Relaxed point defects in Nb3Ru (P4/mmm)

Each is one defect in a periodic cell, named by the atoms that it adds and removes. Nearby atoms may have rearranged, and its site needn't be the most stable one. Unless it was free, the lattice is the bulk crystal's, which may come from another functional.

One interstitial O atom (Nb12ORu4), relaxed in r2SCAN with the lattice free:
17
Lattice="-4.5369 -4.5369 0 -9.0738 0 0 22.6845 0.0001 -6.672" pbc="T T T"
Ru 15.851 -2.302 -6.599
Nb 9.079 -2.302 -5.01
O 11.314 -2.302 -5.01
Nb 13.549 -2.302 -5.01
Nb 11.314 -0.066 -5.01
Nb 15.851 0 -5.01
Ru 6.777 -2.302 -3.421
Nb 4.509 -0.033 -3.337
Nb 9.046 -0.033 -3.337
Ru 2.24 -2.302 -2.977
Nb -4.565 -2.302 -1.674
Nb -0.028 -2.302 -1.674
Nb -2.297 -0.033 -1.674
Nb 2.24 -0.033 -1.674
Ru -2.297 -2.302 -0.371
Nb -4.565 -0.033 -0.011
Nb -0.028 -0.033 -0.011
